Relaxed crystal structures

Ba2Au7Pb12 (P-3), relaxed in r2SCAN:
{"group": "P-3", "cell": {"a": 12.024, "c": 4.705}, "sites": [["Ba", "2d", "1/3", "2/3", 0.2522], ["Au", "1a", 0, 0, 0], ["Au", "6g", 0.1237, 0.4234, 0.7769], ["Pb", "6g", 0.06, 0.6266, 0.7418], ["Pb", "6g", 0.1132, 0.8539, 0.2485]]}

Th3Au3Pb4 (I-43d), relaxed in r2SCAN:
{"group": "I-43d", "cell": {"a": 10.202}, "sites": [["Th", "12a", 0.375, 0, 0.25], ["Au", "12b", 0.875, 0, 0.25], ["Pb", "16c", 0.0926, 0.0926, 0.0926]]}

Y4NiAu3Pb4 (P-43m), relaxed in r2SCAN:
{"group": "P-43m", "cell": {"a": 6.719}, "sites": [["Ni", "1a", 0, 0, 0], ["Au", "3c", 0, 0.5, 0.5], ["Pb", "4e", 0.2396, 0.2396, 0.2396], ["Y", "4e", 0.7544, 0.7544, 0.7544]]}

Y4Au3ZnPb4 (P-43m), relaxed in r2SCAN:
{"group": "P-43m", "cell": {"a": 6.782}, "sites": [["Zn", "1a", 0, 0, 0], ["Au", "3c", 0, 0.5, 0.5], ["Pb", "4e", 0.2438, 0.2438, 0.2438], ["Y", "4e", 0.746, 0.746, 0.746]]}

Y4CoAu3Pb4 (P-43m), relaxed in r2SCAN:
{"group": "P-43m", "cell": {"a": 6.742}, "sites": [["Co", "1a", 0, 0, 0], ["Au", "3c", 0, 0.5, 0.5], ["Pb", "4e", 0.2376, 0.2376, 0.2376], ["Y", "4e", 0.7493, 0.7493, 0.7493]]}

Y4CoAu3Pb4 (P-43m), relaxed in PBEsol:
{"group": "P-43m", "cell": {"a": 6.668}, "sites": [["Co", "1a", 0, 0, 0], ["Au", "3c", 0, 0.5, 0.5], ["Pb", "4e", 0.2355, 0.2355, 0.2355], ["Y", "4e", 0.7528, 0.7528, 0.7528]]}

La4NiAu3Pb4 (P-43m), relaxed in r2SCAN:
{"group": "P-43m", "cell": {"a": 6.978}, "sites": [["Ni", "1a", 0, 0, 0], ["Au", "3c", 0, 0.5, 0.5], ["Pb", "4e", 0.2416, 0.2416, 0.2416], ["La", "4e", 0.756, 0.756, 0.756]]}

Lu4NiAu3Pb4 (P-43m), relaxed in r2SCAN:
{"group": "P-43m", "cell": {"a": 6.628}, "sites": [["Ni", "1a", 0, 0, 0], ["Au", "3c", 0, 0.5, 0.5], ["Pb", "4e", 0.2386, 0.2386, 0.2386], ["Lu", "4e", 0.754, 0.754, 0.754]]}

Y5Ni2Au3Pb5 (Imm2), relaxed in r2SCAN:
{"group": "Imm2", "cell": {"a": 4.699, "b": 23.488, "c": 6.731}, "sites": [["Au", "2a", 0, 0, 0], ["Au", "4d", 0, 0.1997, 0.0007], ["Ni", "4d", 0, 0.4009, 0.0013], ["Pb", "2b", 0, 0.5, 0.7718], ["Pb", "4d", 0, 0.9007, 0.7298], ["Pb", "4d", 0, 0.6953, 0.7621], ["Y", "2b", 0, 0.5, 0.2434], ["Y", "4d", 0, 0.9011, 0.2593], ["Y", "4d", 0, 0.6963, 0.245]]}

Sc4NiAu3Pb4 (P-43m), relaxed in r2SCAN:
{"group": "P-43m", "cell": {"a": 6.49}, "sites": [["Ni", "1a", 0, 0, 0], ["Au", "3c", 0, 0.5, 0.5], ["Pb", "4e", 0.2379, 0.2379, 0.2379], ["Sc", "4e", 0.7546, 0.7546, 0.7546]]}

Sc4NiAu3Pb4 (I-42m), relaxed in r2SCAN:
{"group": "I-42m", "cell": {"a": 6.494, "c": 12.964}, "sites": [["Ni", "2a", 0, 0, 0], ["Au", "2b", 0, 0, 0.5], ["Au", "4d", 0, 0.5, 0.25], ["Pb", "8i", 0.2376, 0.2376, 0.1191], ["Sc", "8i", 0.2457, 0.2457, 0.8772]]}

Sc4NiAu3Pb4 (P63mc), relaxed in r2SCAN:
{"group": "P6_3mc", "cell": {"a": 9.064, "c": 7.377}, "sites": [["Ni", "2b", "1/3", "2/3", 0.005], ["Au", "6c", 0.8386, 0.1614, -0.0167], ["Pb", "2b", "1/3", "2/3", 0.3634], ["Pb", "6c", 0.8212, 0.1788, 0.3711], ["Sc", "2a", 0, 0, 0.1667], ["Sc", "6c", 0.4947, 0.5053, 0.1315]]}
